Relaxed structures: MgVI4

In MgVI4, one Mg atom in 4 was replaced by Li or Sr. All runs used one cell of 24 atoms, in which the atoms and the lattice relaxed.

MgVI4 (R-3m), spin-polarized, relaxed in r2SCAN+D3(BJ)-ATM:
{"group": "R-3m", "cell": {"a": 4.122, "c": 41.198}, "sites": [["I", "6c", 0, 0, 0.2051], ["I", "6c", 0, 0, 0.3741], ["Mg", "3a", 0, 0, 0], ["V", "3b", 0, 0, 0.5]]}

Li substituting for Mg in MgVI4 (R-3m), 1 in 4, spin-polarized, relaxed in r2SCAN+D3(BJ):
{"group": "R-3m", "cell": {"a": 8.197, "c": 40.289}, "sites": [["I", "6c", 0, 0, 0.2056], ["I", "6c", 0, 0, 0.3758], ["I", "18h", 0.0003, 0.5001, 0.7943], ["I", "18h", 0.003, 0.5015, 0.375], ["Li", "3a", 0, 0, 0], ["Mg", "9e", 0, 0.5, 0], ["V", "3b", 0, 0, 0.5], ["V", "9d", 0, 0.5, 0.5]]}

Li substituting for Mg in MgVI4 (R-3m), 1 in 4, spin-polarized, relaxed in rVV10:
{"group": "R-3m", "cell": {"a": 8.286, "c": 39.546}, "sites": [["I", "6c", 0, 0, 0.2064], ["I", "6c", 0, 0, 0.3771], ["I", "18h", 0.0003, 0.5001, 0.7935], ["I", "18h", 0.0019, 0.5009, 0.376], ["Li", "3a", 0, 0, 0], ["Mg", "9e", 0, 0.5, 0], ["V", "3b", 0, 0, 0.5], ["V", "9d", 0, 0.5, 0.5]]}

Li substituting for Mg in MgVI4 (R-3m), 1 in 4, spin-polarized, relaxed in r2SCAN+D3(BJ)-ATM:
{"group": "R-3m", "cell": {"a": 8.208, "c": 40.515}, "sites": [["I", "6c", 0, 0, 0.2054], ["I", "6c", 0, 0, 0.3756], ["I", "18h", 0.0002, 0.5001, 0.7945], ["I", "18h", 0.0032, 0.5016, 0.3748], ["Li", "3a", 0, 0, 0], ["Mg", "9e", 0, 0.5, 0], ["V", "3b", 0, 0, 0.5], ["V", "9d", 0, 0.5, 0.5]]}

Sr substituting for Mg in MgVI4 (R-3m), 1 in 4, spin-polarized, relaxed in r2SCAN+D3(BJ):
{"group": "R-3m", "cell": {"a": 8.374, "c": 41.133}, "sites": [["I", "6c", 0, 0, 0.204], ["I", "6c", 0, 0, 0.3737], ["I", "18h", 0.0004, 0.5002, 0.2046], ["I", "18h", 0.0233, 0.5116, 0.3767], ["Mg", "9e", 0, 0.5, 0], ["Sr", "3a", 0, 0, 0], ["V", "3b", 0, 0, 0.5], ["V", "9d", 0, 0.5, 0.5]]}

Sr substituting for Mg in MgVI4 (R-3m), 1 in 4, spin-polarized, relaxed in rVV10:
{"group": "R-3m", "cell": {"a": 8.442, "c": 40.516}, "sites": [["I", "6c", 0, 0, 0.2044], ["I", "6c", 0, 0, 0.3749], ["I", "18h", 0.0006, 0.5003, 0.2053], ["I", "18h", 0.0226, 0.5113, 0.378], ["Mg", "9e", 0, 0.5, 0], ["Sr", "3a", 0, 0, 0], ["V", "3b", 0, 0, 0.5], ["V", "9d", 0, 0.5, 0.5]]}

Sr substituting for Mg in MgVI4 (R-3m), 1 in 4, spin-polarized, relaxed in r2SCAN+D3(BJ)-ATM:
{"group": "R-3m", "cell": {"a": 8.385, "c": 41.371}, "sites": [["I", "6c", 0, 0, 0.2039], ["I", "6c", 0, 0, 0.3735], ["I", "18h", 0.0004, 0.5002, 0.2044], ["I", "18h", 0.0233, 0.5117, 0.3764], ["Mg", "9e", 0, 0.5, 0], ["Sr", "3a", 0, 0, 0], ["V", "3b", 0, 0, 0.5], ["V", "9d", 0, 0.5, 0.5]]}
